Relaxed structures from a DFT study of these cases:
- the reaction Ru(C5H5)(CO)2* + H2 → RuH(CO)2* + CpH on amorphous SiO2 with 4.1 OH per nm², carrying the product of O-H* + RuCpEt(CO)2 → O-Ru(C5H5)(CO)2* + C2H6
- H2 adsorbed on amorphous SiO2 with 4.1 OH per nm², carrying the product of O-H* + RuCpEt(CO)2 → O-Ru(C5H5)(CO)2* + C2H6
- the reaction Ru(C5H5)(CO)2* + H2 → RuH(C5H5)(CO)2* + H* (with that H on an atom that held the fragment, and then RuC7H6O2 leaves to the gas) on amorphous SiO2 with 4.1 OH per nm², carrying the product of O-H* + RuCpEt(CO)2 → O-Ru(C5H5)(CO)2* + C2H6

They can include metastable forms and reference structures, such as a clean host or a free molecule. Learned potentials proposed many of the starting structures, and made any amorphous part.

A slab (C7H16O62RuSi29), relaxed in r2SCAN+rVV10 with the first 34 atoms held:
115
Lattice="12.0481 0 0 -0.1842 12.0409 0 0 0 27.5" pbc="T T F"
H 6.495 8.504 6
H 1.397 2.37 6.221
H 5.891 4.253 6.189
H 11.44 11.547 6.236
O 0.269 11.59 6.618
O 0.771 2.226 6.933
O 8.161 3.645 7.092
H 10.634 4.226 7.212
Si 6.606 3.958 7.436
Si 6.571 8.685 7.449
Si 0.771 0.764 7.654
O 7.192 10.182 7.744
H 2.94 4.14 7.884
Si 9.444 3.98 8.027
O 5.941 2.668 8.148
O 7.549 7.546 8.092
O 5.076 8.57 8.086
O 2.237 0.405 8.21
O 6.488 5.182 8.481
O 9.145 0.083 8.704
O 11.695 0.874 8.784
O 9.067 5.368 8.81
O 3.884 10.753 8.875
O 9.703 2.679 8.951
Si 7.654 6.183 8.968
Si 7.948 10.878 9
Si 3.326 0.06 9.346
Si 10.2 1.178 9.301
Si 4.285 9.267 9.312
O 8.806 9.659 9.647
O 2.968 8.441 9.835
O 6.863 11.426 10.101
O 5.329 9.28 10.562
O 2.308 11.819 10.685
Si 3.026 4.298 9.331
O 3.033 5.894 9.46
O 4.468 1.163 9.659
Si 5.365 2.509 9.661
O 4.393 3.744 9.996
O 1.819 3.598 10.156
O 7.319 6.42 10.535
Si 2.85 7.02 10.573
O 6.547 2.593 10.773
O 10.359 1.101 10.902
Si 9.189 9.47 11.22
O 1.402 6.781 11.262
O 11.737 3.286 11.533
O 10.66 10.022 11.527
O 4.129 7.033 11.587
Si 1.302 3.325 11.669
O 9.004 7.953 11.712
Si 7.106 11.489 11.704
O 9.046 3.183 11.752
Si 10.461 2.376 11.907
Si 4.966 8.402 11.914
O 7.991 0.849 12.044
Si 7.624 2.42 11.972
Si 7.663 7.071 11.969
Si 2.002 0.287 12.139
O 8.15 10.337 12.106
O 1.957 1.926 12.22
O 0.322 11.807 12.381
O 6.406 7.979 12.498
O 1.692 4.588 12.643
Si 1.163 6.139 12.741
O 5.856 11.346 12.72
Si 11.39 10.62 12.841
O 3.986 9.268 12.858
O 7.941 6.016 13.153
O 11.709 6.166 13.343
O 2.763 11.634 13.266
O 10.725 1.866 13.404
O 7.075 2.772 13.444
O 0.189 9.37 13.416
O 1.954 7.214 13.687
H 4.283 2.65 13.773
H 5.717 4.937 13.789
O 10.315 11.299 13.879
Si 3.372 10.286 13.958
C 4.139 3.486 14.438
C 4.875 4.718 14.428
Si 1.15 8.475 14.375
H 8.009 10.389 14.446
Si 5.957 11.299 14.372
Si 10.277 0.767 14.499
Si 8.289 6.356 14.732
O 9.707 7.163 14.74
O 6.233 0.759 14.927
O 8.755 1.151 14.891
Si 7.327 1.954 14.859
Si 11.206 6.578 14.867
O 2.287 9.504 14.88
O 7.141 10.294 14.856
O 4.573 10.707 14.937
H 7.075 8.211 15.191
C 4.356 5.562 15.427
O 7.122 7.265 15.388
O 0.16 7.75 15.431
C 3.149 3.593 15.451
O 8.547 5.017 15.57
H 2.421 2.837 15.706
H 4.733 6.543 15.673
O 11.237 0.817 15.799
H 7.919 4.245 15.769
O 11.278 5.303 15.853
O 7.128 2.995 16.044
H 10.391 4.924 15.993
C 3.296 4.857 16.095
Ru 5.137 3.676 16.445
H 11.078 1.503 16.45
H 2.673 5.241 16.888
C 4.79 2.122 17.421
O 4.505 1.174 17.995
C 5.762 4.561 17.982
O 6.067 5.155 18.91

A slab (C7H18O62RuSi29), relaxed in r2SCAN+rVV10 with the first 34 atoms held:
117
Lattice="12.0481 0 0 -0.1842 12.0409 0 0 0 27.5" pbc="T T F"
H 6.495 8.504 6
H 1.397 2.37 6.221
H 5.891 4.253 6.189
H 11.44 11.547 6.236
O 0.269 11.59 6.618
O 0.771 2.226 6.933
O 8.161 3.645 7.092
H 10.634 4.226 7.212
Si 6.606 3.958 7.436
Si 6.571 8.685 7.449
Si 0.771 0.764 7.654
O 7.192 10.182 7.744
H 2.94 4.14 7.884
Si 9.444 3.98 8.027
O 5.941 2.668 8.148
O 7.549 7.546 8.092
O 5.076 8.57 8.086
O 2.237 0.405 8.21
O 6.488 5.182 8.481
O 9.145 0.083 8.704
O 11.695 0.874 8.784
O 9.067 5.368 8.81
O 3.884 10.753 8.875
O 9.703 2.679 8.951
Si 7.654 6.183 8.968
Si 7.948 10.878 9
Si 3.326 0.06 9.346
Si 10.2 1.178 9.301
Si 4.285 9.267 9.312
O 8.806 9.659 9.647
O 2.968 8.441 9.835
O 6.863 11.426 10.101
O 5.329 9.28 10.562
O 2.308 11.819 10.685
Si 3.025 4.298 9.331
O 3.032 5.894 9.46
O 4.468 1.163 9.659
Si 5.365 2.509 9.66
O 4.392 3.744 9.995
O 1.818 3.598 10.157
O 7.318 6.42 10.535
Si 2.85 7.02 10.573
O 6.547 2.595 10.773
O 10.359 1.1 10.902
Si 9.19 9.47 11.22
O 1.402 6.78 11.264
O 11.738 3.284 11.536
O 10.661 10.023 11.527
O 4.13 7.032 11.585
Si 1.303 3.324 11.67
O 9.004 7.954 11.711
Si 7.106 11.489 11.704
O 9.047 3.182 11.754
Si 10.461 2.374 11.908
Si 4.965 8.402 11.913
O 7.989 0.85 12.044
Si 7.624 2.421 11.972
Si 7.663 7.072 11.969
Si 2.003 0.287 12.139
O 8.151 10.339 12.106
O 1.959 1.925 12.22
O 0.323 11.807 12.382
O 6.407 7.98 12.497
O 1.695 4.587 12.644
Si 1.165 6.137 12.744
O 5.856 11.345 12.719
Si 11.392 10.62 12.841
O 3.986 9.267 12.858
O 7.941 6.018 13.153
O 11.71 6.164 13.346
O 2.765 11.634 13.266
O 10.724 1.863 13.406
O 7.074 2.774 13.444
O 0.191 9.369 13.415
O 1.955 7.214 13.688
H 4.266 2.641 13.802
H 5.711 4.922 13.785
O 10.318 11.298 13.881
Si 3.372 10.286 13.958
C 4.874 4.712 14.435
Si 1.151 8.474 14.375
Si 5.956 11.301 14.371
Si 10.277 0.765 14.503
C 4.133 3.483 14.462
H 8.012 10.399 14.45
Si 8.288 6.363 14.73
O 9.709 7.165 14.739
O 6.227 0.761 14.925
O 8.75 1.144 14.888
Si 7.325 1.952 14.856
Si 11.207 6.579 14.869
O 2.287 9.504 14.88
O 7.142 10.299 14.857
O 4.574 10.705 14.938
H 7.081 8.225 15.183
C 4.368 5.567 15.431
O 7.124 7.279 15.382
O 0.161 7.751 15.433
C 3.153 3.603 15.484
O 8.541 5.025 15.572
H 4.753 6.547 15.666
O 11.223 0.825 15.81
H 2.423 2.853 15.752
H 7.917 4.253 15.764
O 11.282 5.307 15.859
O 7.135 2.989 16.048
H 10.401 4.916 16
C 3.312 4.872 16.116
H 11.007 1.482 16.476
Ru 5.149 3.686 16.457
H 2.699 5.265 16.912
H 9.484 2.854 17.399
C 4.801 2.142 17.451
H 10.121 3.051 17.735
O 4.511 1.204 18.039
C 5.794 4.586 17.978
O 6.112 5.186 18.898

A slab (C7H18O62RuSi29), relaxed in r2SCAN+rVV10 with the first 34 atoms held:
117
Lattice="12.0481 0 0 -0.1842 12.0409 0 0 0 27.5" pbc="T T F"
H 6.495 8.504 6
H 1.397 2.37 6.221
H 5.891 4.253 6.189
H 11.44 11.547 6.236
O 0.269 11.59 6.618
O 0.771 2.226 6.933
O 8.161 3.645 7.092
H 10.634 4.226 7.212
Si 6.606 3.958 7.436
Si 6.571 8.685 7.449
Si 0.771 0.764 7.654
O 7.192 10.182 7.744
H 2.94 4.14 7.884
Si 9.444 3.98 8.027
O 5.941 2.668 8.148
O 7.549 7.546 8.092
O 5.076 8.57 8.086
O 2.237 0.405 8.21
O 6.488 5.182 8.481
O 9.145 0.083 8.704
O 11.695 0.874 8.784
O 9.067 5.368 8.81
O 3.884 10.753 8.875
O 9.703 2.679 8.951
Si 7.654 6.183 8.968
Si 7.948 10.878 9
Si 3.326 0.06 9.346
Si 10.2 1.178 9.301
Si 4.285 9.267 9.312
O 8.806 9.659 9.647
O 2.968 8.441 9.835
O 6.863 11.426 10.101
O 5.329 9.28 10.562
O 2.308 11.819 10.685
Si 3.025 4.298 9.331
O 3.032 5.894 9.46
O 4.468 1.163 9.659
Si 5.365 2.509 9.661
O 4.392 3.744 9.995
O 1.818 3.598 10.156
O 7.318 6.42 10.534
Si 2.85 7.02 10.573
O 6.547 2.595 10.773
O 10.358 1.1 10.902
Si 9.19 9.471 11.22
O 1.402 6.781 11.264
O 11.737 3.284 11.535
O 10.661 10.023 11.527
O 4.129 7.032 11.586
Si 1.302 3.324 11.67
O 9.004 7.954 11.712
Si 7.105 11.489 11.704
O 9.046 3.182 11.753
Si 10.46 2.374 11.908
Si 4.965 8.402 11.914
O 7.987 0.849 12.045
Si 7.623 2.421 11.972
Si 7.663 7.072 11.968
Si 2.003 0.287 12.139
O 8.152 10.339 12.106
O 1.959 1.926 12.221
O 0.323 11.808 12.382
O 6.407 7.98 12.497
O 1.692 4.587 12.643
Si 1.163 6.138 12.743
O 5.855 11.342 12.718
Si 11.392 10.62 12.841
O 3.985 9.266 12.858
O 7.942 6.018 13.152
O 11.708 6.165 13.345
O 2.764 11.633 13.266
O 10.724 1.863 13.405
O 7.076 2.774 13.445
O 0.19 9.37 13.414
O 1.953 7.213 13.689
H 4.288 2.655 13.768
H 5.721 4.942 13.801
O 10.318 11.298 13.88
Si 3.371 10.285 13.958
C 4.142 3.487 14.438
C 4.879 4.719 14.438
Si 1.15 8.474 14.375
H 8.01 10.392 14.447
Si 5.956 11.297 14.37
Si 10.277 0.766 14.503
Si 8.287 6.359 14.73
O 9.707 7.162 14.741
O 6.23 0.758 14.921
O 8.752 1.146 14.89
Si 7.325 1.951 14.856
Si 11.206 6.578 14.869
O 2.286 9.504 14.88
O 7.141 10.294 14.856
O 4.574 10.704 14.938
H 7.075 8.218 15.184
C 3.149 3.588 15.449
C 4.357 5.557 15.441
O 7.12 7.272 15.383
O 0.159 7.752 15.432
O 8.54 5.02 15.57
H 2.419 2.831 15.697
H 4.733 6.536 15.693
O 11.226 0.826 15.809
H 7.912 4.251 15.764
O 11.284 5.305 15.858
O 7.13 2.986 16.048
H 10.406 4.911 16
C 3.295 4.848 16.102
Ru 5.135 3.665 16.448
H 11.006 1.48 16.477
H 2.669 5.226 16.895
C 4.784 2.104 17.414
H 9.464 2.847 17.395
H 10.092 3.023 17.758
O 4.495 1.154 17.983
C 5.757 4.539 17.993
O 6.06 5.121 18.929

A slab (C7H16O62RuSi29), relaxed in r2SCAN+rVV10 with the first 34 atoms held:
115
Lattice="12.0481 0 0 -0.1842 12.0409 0 0 0 27.5" pbc="T T F"
H 6.495 8.504 6
H 1.397 2.37 6.221
H 5.891 4.253 6.189
H 11.44 11.547 6.236
O 0.269 11.59 6.618
O 0.771 2.226 6.933
O 8.161 3.645 7.092
H 10.634 4.226 7.212
Si 6.606 3.958 7.436
Si 6.571 8.685 7.449
Si 0.771 0.764 7.654
O 7.192 10.182 7.744
H 2.94 4.14 7.884
Si 9.444 3.98 8.027
O 5.941 2.668 8.148
O 7.549 7.546 8.092
O 5.076 8.57 8.086
O 2.237 0.405 8.21
O 6.488 5.182 8.481
O 9.145 0.083 8.704
O 11.695 0.874 8.784
O 9.067 5.368 8.81
O 3.884 10.753 8.875
O 9.703 2.679 8.951
Si 7.654 6.183 8.968
Si 7.948 10.878 9
Si 3.326 0.06 9.346
Si 10.2 1.178 9.301
Si 4.285 9.267 9.312
O 8.806 9.659 9.647
O 2.968 8.441 9.835
O 6.863 11.426 10.101
O 5.329 9.28 10.562
O 2.308 11.819 10.685
Si 3.026 4.299 9.331
O 3.034 5.894 9.46
O 4.468 1.163 9.659
Si 5.365 2.509 9.66
O 4.393 3.744 9.996
O 1.819 3.6 10.157
O 7.318 6.42 10.535
Si 2.85 7.02 10.573
O 6.548 2.593 10.772
O 10.361 1.102 10.902
Si 9.189 9.47 11.22
O 1.402 6.78 11.262
O 11.738 3.287 11.535
O 10.659 10.023 11.527
O 4.129 7.033 11.587
Si 1.303 3.326 11.67
O 9.004 7.953 11.711
Si 7.106 11.49 11.704
O 9.047 3.183 11.751
Si 10.461 2.377 11.907
Si 4.966 8.402 11.914
O 7.993 0.849 12.041
Si 7.625 2.42 11.97
Si 7.664 7.071 11.969
Si 2.002 0.288 12.138
O 8.149 10.337 12.106
O 1.958 1.926 12.22
O 0.322 11.809 12.381
O 6.407 7.978 12.497
O 1.694 4.589 12.645
Si 1.164 6.139 12.742
O 5.857 11.351 12.721
Si 11.391 10.621 12.84
O 3.988 9.268 12.859
O 7.942 6.016 13.152
O 11.71 6.167 13.344
O 2.764 11.635 13.266
O 10.724 1.867 13.405
O 7.076 2.77 13.442
O 0.191 9.371 13.414
H 5.698 4.93 13.748
O 1.954 7.216 13.687
H 4.315 2.609 13.802
O 10.315 11.299 13.879
Si 3.372 10.287 13.958
C 4.154 3.46 14.443
C 4.866 4.708 14.399
Si 1.15 8.476 14.374
Si 5.956 11.303 14.373
Si 10.277 0.766 14.499
H 8.01 10.396 14.454
Si 8.289 6.356 14.731
O 9.706 7.166 14.738
O 6.23 0.763 14.93
O 8.753 1.146 14.889
Si 7.327 1.954 14.858
Si 11.206 6.581 14.867
O 2.287 9.505 14.879
O 7.139 10.298 14.858
O 4.573 10.709 14.938
H 7.075 8.21 15.191
C 4.33 5.565 15.377
O 7.12 7.263 15.386
O 0.16 7.753 15.431
C 3.166 3.573 15.455
O 8.552 5.019 15.57
H 4.689 6.558 15.6
H 2.456 2.808 15.734
O 11.235 0.817 15.8
H 7.928 4.242 15.764
O 11.277 5.307 15.855
O 7.136 2.998 16.041
H 10.39 4.929 15.994
C 3.289 4.856 16.068
H 11.076 1.505 16.449
Ru 5.16 3.728 16.437
H 2.661 5.247 16.853
C 4.823 2.244 17.522
C 5.836 4.703 17.897
O 4.543 1.34 18.166
O 6.174 5.352 18.775

A slab (C7H18O62RuSi29), relaxed in r2SCAN+rVV10 with the first 34 atoms held:
117
Lattice="12.0481 0 0 -0.1842 12.0409 0 0 0 27.5" pbc="T T F"
H 6.495 8.504 6
H 1.397 2.37 6.221
H 5.891 4.253 6.189
H 11.44 11.547 6.236
O 0.269 11.59 6.618
O 0.771 2.226 6.933
O 8.161 3.645 7.092
H 10.634 4.226 7.212
Si 6.606 3.958 7.436
Si 6.571 8.685 7.449
Si 0.771 0.764 7.654
O 7.192 10.182 7.744
H 2.94 4.14 7.884
Si 9.444 3.98 8.027
O 5.941 2.668 8.148
O 7.549 7.546 8.092
O 5.076 8.57 8.086
O 2.237 0.405 8.21
O 6.488 5.182 8.481
O 9.145 0.083 8.704
O 11.695 0.874 8.784
O 9.067 5.368 8.81
O 3.884 10.753 8.875
O 9.703 2.679 8.951
Si 7.654 6.183 8.968
Si 7.948 10.878 9
Si 3.326 0.06 9.346
Si 10.2 1.178 9.301
Si 4.285 9.267 9.312
O 8.806 9.659 9.647
O 2.968 8.441 9.835
O 6.863 11.426 10.101
O 5.329 9.28 10.562
O 2.308 11.819 10.685
Si 3.019 4.297 9.329
O 3.026 5.892 9.456
O 4.472 1.163 9.661
Si 5.365 2.513 9.668
O 4.387 3.746 9.991
O 1.811 3.591 10.149
O 7.312 6.425 10.531
Si 2.846 7.019 10.569
O 6.529 2.614 10.81
O 10.339 1.092 10.903
Si 9.193 9.466 11.215
O 1.395 6.78 11.252
O 11.731 3.27 11.535
O 10.674 10.004 11.494
O 4.126 7.03 11.581
Si 1.299 3.319 11.665
O 8.995 7.955 11.717
Si 7.103 11.483 11.704
O 9.041 3.175 11.775
Si 10.456 2.362 11.913
Si 4.958 8.4 11.912
Si 7.611 2.431 12.005
Si 7.652 7.072 11.966
Si 2.006 0.29 12.137
O 7.953 0.854 12.066
O 8.172 10.353 12.106
O 1.958 1.925 12.218
O 0.324 11.805 12.356
O 6.402 7.985 12.499
O 1.684 4.586 12.628
Si 1.157 6.133 12.73
O 5.856 11.307 12.719
Si 11.419 10.593 12.8
O 3.972 9.263 12.853
O 7.931 6.006 13.138
O 11.699 6.164 13.329
O 2.756 11.629 13.269
O 10.729 1.836 13.405
O 0.227 9.347 13.355
O 7.126 2.767 13.52
O 1.95 7.208 13.672
O 10.356 11.245 13.862
Si 3.358 10.277 13.956
H 5.474 4.667 14.401
Si 1.152 8.465 14.355
H 7.989 10.321 14.436
Si 5.949 11.253 14.368
Si 10.328 0.704 14.484
H 4.005 2.416 14.558
Si 8.273 6.339 14.713
O 9.687 7.151 14.73
Si 11.195 6.582 14.848
O 6.238 0.719 14.92
O 8.789 1.025 14.869
Si 7.39 1.841 14.852
C 4.521 4.565 14.896
O 2.277 9.495 14.881
O 7.125 10.246 14.859
O 4.56 10.687 14.939
C 3.73 3.382 14.954
H 7.005 8.14 15.222
O 7.088 7.193 15.398
O 0.139 7.763 15.405
O 8.577 4.985 15.525
C 2.529 3.683 15.646
C 3.791 5.608 15.552
H 4.13 6.625 15.671
O 11.285 0.77 15.781
H 1.717 2.997 15.835
H 7.954 4.28 15.802
O 11.288 5.316 15.847
H 10.413 4.923 16.004
C 2.565 5.069 16.012
O 7.319 2.792 16.158
H 11.102 1.416 16.465
H 1.786 5.598 16.54
H 6.437 2.902 16.59
Ru 4.257 4.001 17.083
H 4.977 2.58 17.306
C 5.661 4.845 17.968
O 6.525 5.387 18.496
C 3.459 3.576 18.71
O 2.947 3.312 19.702

A slab (C7H18O62RuSi29), relaxed in r2SCAN+rVV10 with the first 34 atoms held:
117
Lattice="12.0481 0 0 -0.1842 12.0409 0 0 0 27.5" pbc="T T F"
H 6.495 8.504 6
H 1.397 2.37 6.221
H 5.891 4.253 6.189
H 11.44 11.547 6.236
O 0.269 11.59 6.618
O 0.771 2.226 6.933
O 8.161 3.645 7.092
H 10.634 4.226 7.212
Si 6.606 3.958 7.436
Si 6.571 8.685 7.449
Si 0.771 0.764 7.654
O 7.192 10.182 7.744
H 2.94 4.14 7.884
Si 9.444 3.98 8.027
O 5.941 2.668 8.148
O 7.549 7.546 8.092
O 5.076 8.57 8.086
O 2.237 0.405 8.21
O 6.488 5.182 8.481
O 9.145 0.083 8.704
O 11.695 0.874 8.784
O 9.067 5.368 8.81
O 3.884 10.753 8.875
O 9.703 2.679 8.951
Si 7.654 6.183 8.968
Si 7.948 10.878 9
Si 3.326 0.06 9.346
Si 10.2 1.178 9.301
Si 4.285 9.267 9.312
O 8.806 9.659 9.647
O 2.968 8.441 9.835
O 6.863 11.426 10.101
O 5.329 9.28 10.562
O 2.308 11.819 10.685
Si 3.027 4.299 9.331
O 3.035 5.894 9.46
O 4.468 1.163 9.659
Si 5.365 2.509 9.661
O 4.394 3.745 9.996
O 1.82 3.599 10.156
O 7.318 6.419 10.535
Si 2.85 7.02 10.573
O 6.545 2.592 10.776
O 10.361 1.102 10.901
Si 9.189 9.469 11.22
O 1.402 6.781 11.262
O 11.737 3.29 11.528
O 10.659 10.022 11.529
O 4.128 7.034 11.588
O 9.046 3.185 11.746
Si 1.301 3.326 11.668
O 9.004 7.952 11.711
Si 7.107 11.49 11.704
Si 10.461 2.38 11.903
Si 4.966 8.403 11.914
O 7.994 0.848 12.042
Si 7.626 2.419 11.971
Si 7.663 7.071 11.969
Si 2 0.287 12.138
O 8.149 10.336 12.106
O 1.954 1.926 12.22
O 0.32 11.807 12.382
O 6.406 7.978 12.497
O 1.691 4.588 12.644
Si 1.162 6.139 12.741
O 5.857 11.35 12.721
Si 11.388 10.621 12.843
O 3.988 9.269 12.86
O 7.94 6.016 13.153
O 11.707 6.166 13.342
O 2.762 11.635 13.266
O 10.725 1.874 13.401
O 7.085 2.771 13.446
O 0.186 9.371 13.42
H 4.334 2.638 13.749
O 1.952 7.215 13.687
H 5.72 4.955 13.779
O 10.311 11.3 13.879
Si 3.372 10.288 13.958
C 4.165 3.471 14.412
C 4.878 4.718 14.411
Si 1.149 8.475 14.376
Si 5.959 11.301 14.373
Si 10.289 0.771 14.498
H 8.013 10.395 14.461
Si 8.284 6.36 14.731
O 9.703 7.167 14.738
O 6.243 0.759 14.929
O 8.767 1.152 14.897
Si 7.338 1.953 14.861
Si 11.202 6.581 14.863
O 2.287 9.504 14.879
O 7.138 10.29 14.856
O 4.573 10.713 14.937
H 7.068 8.214 15.184
C 3.163 3.557 15.413
C 4.33 5.549 15.405
O 7.115 7.268 15.383
O 0.159 7.748 15.432
O 8.544 5.023 15.574
H 2.449 2.785 15.661
H 4.686 6.536 15.658
O 11.268 0.815 15.781
H 7.92 4.247 15.771
O 11.262 5.302 15.849
O 7.133 2.996 16.044
H 10.367 4.936 15.986
C 3.278 4.822 16.063
H 11.239 1.582 16.359
Ru 5.139 3.68 16.429
H 2.64 5.192 16.85
H 0.222 3.437 17.287
C 4.789 2.145 17.436
H 0.44 2.874 17.725
O 4.498 1.211 18.028
C 5.764 4.593 17.951
O 6.07 5.202 18.868

A slab (C7H18O62RuSi29), relaxed in r2SCAN+rVV10 with the first 34 atoms held:
117
Lattice="12.0481 0 0 -0.1842 12.0409 0 0 0 27.5" pbc="T T F"
H 6.495 8.504 6
H 1.397 2.37 6.221
H 5.891 4.253 6.189
H 11.44 11.547 6.236
O 0.269 11.59 6.618
O 0.771 2.226 6.933
O 8.161 3.645 7.092
H 10.634 4.226 7.212
Si 6.606 3.958 7.436
Si 6.571 8.685 7.449
Si 0.771 0.764 7.654
O 7.192 10.182 7.744
H 2.94 4.14 7.884
Si 9.444 3.98 8.027
O 5.941 2.668 8.148
O 7.549 7.546 8.092
O 5.076 8.57 8.086
O 2.237 0.405 8.21
O 6.488 5.182 8.481
O 9.145 0.083 8.704
O 11.695 0.874 8.784
O 9.067 5.368 8.81
O 3.884 10.753 8.875
O 9.703 2.679 8.951
Si 7.654 6.183 8.968
Si 7.948 10.878 9
Si 3.326 0.06 9.346
Si 10.2 1.178 9.301
Si 4.285 9.267 9.312
O 8.806 9.659 9.647
O 2.968 8.441 9.835
O 6.863 11.426 10.101
O 5.329 9.28 10.562
O 2.308 11.819 10.685
Si 3.028 4.299 9.33
O 3.035 5.895 9.46
O 4.468 1.163 9.659
Si 5.366 2.509 9.661
O 4.395 3.745 9.995
O 1.821 3.6 10.155
O 7.319 6.421 10.534
Si 2.85 7.02 10.573
O 6.546 2.591 10.777
O 10.362 1.103 10.902
Si 9.188 9.47 11.22
O 1.4 6.782 11.26
O 11.737 3.292 11.526
O 10.656 10.028 11.528
O 4.128 7.033 11.587
O 9.046 3.184 11.75
Si 1.302 3.328 11.668
O 9.005 7.953 11.713
Si 7.105 11.489 11.703
Si 10.463 2.382 11.902
Si 4.966 8.401 11.914
O 7.996 0.846 12.04
Si 7.627 2.417 11.973
Si 7.664 7.07 11.97
Si 2 0.289 12.138
O 8.145 10.333 12.107
O 1.956 1.928 12.218
O 0.319 11.812 12.384
O 6.406 7.977 12.498
O 1.69 4.591 12.642
Si 1.16 6.141 12.74
O 5.854 11.35 12.718
Si 11.383 10.629 12.842
O 3.986 9.268 12.858
O 7.944 6.013 13.15
O 11.706 6.169 13.343
O 2.762 11.635 13.265
O 10.733 1.877 13.401
O 7.085 2.763 13.449
O 0.181 9.379 13.42
H 4.295 2.632 13.748
O 1.949 7.22 13.684
H 5.733 4.918 13.771
O 10.303 11.308 13.877
Si 3.37 10.287 13.956
C 4.145 3.472 14.408
C 4.884 4.702 14.402
Si 1.145 8.479 14.372
H 7.994 10.37 14.4
Si 5.955 11.297 14.37
Si 10.283 0.788 14.496
Si 8.291 6.34 14.732
O 9.706 7.155 14.746
O 7.142 10.29 14.846
O 6.231 0.753 14.931
O 8.752 1.127 14.893
Si 7.329 1.944 14.865
Si 11.208 6.578 14.87
O 2.283 9.508 14.877
O 4.572 10.705 14.937
H 7.071 8.19 15.187
C 3.143 3.584 15.409
C 4.355 5.55 15.392
O 7.122 7.246 15.391
O 0.156 7.758 15.431
O 8.554 4.997 15.559
H 4.733 6.53 15.64
H 2.407 2.834 15.661
O 11.277 0.982 15.757
H 7.924 4.233 15.772
O 11.306 5.311 15.862
H 10.443 4.879 15.988
O 7.122 2.983 16.05
C 3.287 4.85 16.051
Ru 5.121 3.665 16.423
H 11.028 0.637 16.615
H 2.658 5.235 16.838
C 4.756 2.115 17.399
H 0.588 3.663 17.565
O 4.458 1.171 17.974
H 1.03 3.306 18.045
C 5.722 4.553 17.969
O 6.009 5.146 18.903

A slab (C7H16O62RuSi29), relaxed in r2SCAN+rVV10 with the first 34 atoms held:
115
Lattice="12.0481 0 0 -0.1842 12.0409 0 0 0 27.5" pbc="T T F"
H 6.495 8.504 6
H 1.397 2.37 6.221
H 5.891 4.253 6.189
H 11.44 11.547 6.236
O 0.269 11.59 6.618
O 0.771 2.226 6.933
O 8.161 3.645 7.092
H 10.634 4.226 7.212
Si 6.606 3.958 7.436
Si 6.571 8.685 7.449
Si 0.771 0.764 7.654
O 7.192 10.182 7.744
H 2.94 4.14 7.884
Si 9.444 3.98 8.027
O 5.941 2.668 8.148
O 7.549 7.546 8.092
O 5.076 8.57 8.086
O 2.237 0.405 8.21
O 6.488 5.182 8.481
O 9.145 0.083 8.704
O 11.695 0.874 8.784
O 9.067 5.368 8.81
O 3.884 10.753 8.875
O 9.703 2.679 8.951
Si 7.654 6.183 8.968
Si 7.948 10.878 9
Si 3.326 0.06 9.346
Si 10.2 1.178 9.301
Si 4.285 9.267 9.312
O 8.806 9.659 9.647
O 2.968 8.441 9.835
O 6.863 11.426 10.101
O 5.329 9.28 10.562
O 2.308 11.819 10.685
Si 3.02 4.296 9.33
O 3.035 5.891 9.462
O 4.471 1.162 9.662
Si 5.367 2.512 9.665
O 4.383 3.74 9.995
O 1.808 3.598 10.154
O 7.307 6.431 10.527
Si 2.853 7.021 10.57
O 6.536 2.622 10.792
O 10.359 1.098 10.9
O 1.399 6.784 11.249
Si 9.179 9.461 11.22
O 10.662 10 11.498
O 11.73 3.275 11.551
O 4.123 7.038 11.594
Si 1.294 3.319 11.666
O 8.993 7.948 11.716
Si 7.108 11.496 11.707
O 9.047 3.181 11.782
Si 10.453 2.36 11.92
Si 4.974 8.401 11.916
O 7.99 0.862 12.004
Si 7.616 2.43 11.99
Si 7.661 7.051 11.975
Si 1.998 0.289 12.131
O 8.156 10.347 12.111
O 1.96 1.928 12.228
O 0.316 11.806 12.336
O 6.408 7.971 12.507
O 1.682 4.586 12.64
Si 1.142 6.135 12.717
O 5.869 11.377 12.747
Si 11.428 10.584 12.79
O 4.002 9.273 12.868
O 7.933 5.963 13.116
O 11.683 6.188 13.297
O 0.267 9.343 13.318
O 2.736 11.626 13.272
O 10.733 1.816 13.406
O 7.082 2.736 13.484
O 1.953 7.177 13.687
O 10.401 11.22 13.889
Si 3.363 10.285 13.958
Si 1.154 8.456 14.342
Si 5.941 11.323 14.401
Si 10.292 0.682 14.47
H 7.967 10.37 14.529
H 4.134 2.297 14.646
H 5.718 4.468 14.551
Si 8.296 6.205 14.72
O 9.65 7.156 14.7
O 8.726 0.92 14.756
Si 11.154 6.592 14.819
Si 7.405 1.884 14.869
C 4.707 4.448 14.929
O 2.29 9.475 14.879
O 7.083 10.284 14.9
O 4.539 10.746 14.948
O 6.209 0.782 14.985
C 3.845 3.292 14.956
H 6.985 7.983 15.17
C 3.947 5.569 15.417
O 7.067 7.048 15.397
O 0.123 7.765 15.383
C 2.604 3.678 15.516
O 8.617 4.867 15.484
H 4.314 6.58 15.501
H 1.74 3.049 15.671
O 11.175 0.815 15.823
C 2.682 5.085 15.801
O 11.243 5.312 15.801
H 7.943 3.812 15.865
H 10.331 4.923 15.865
O 7.422 2.868 16.106
H 1.897 5.657 16.279
H 10.876 1.466 16.462
Ru 4.271 4.001 16.974
C 4.841 2.27 17.534
C 5.851 4.803 17.706
O 5.159 1.215 17.815
O 6.802 5.295 18.084
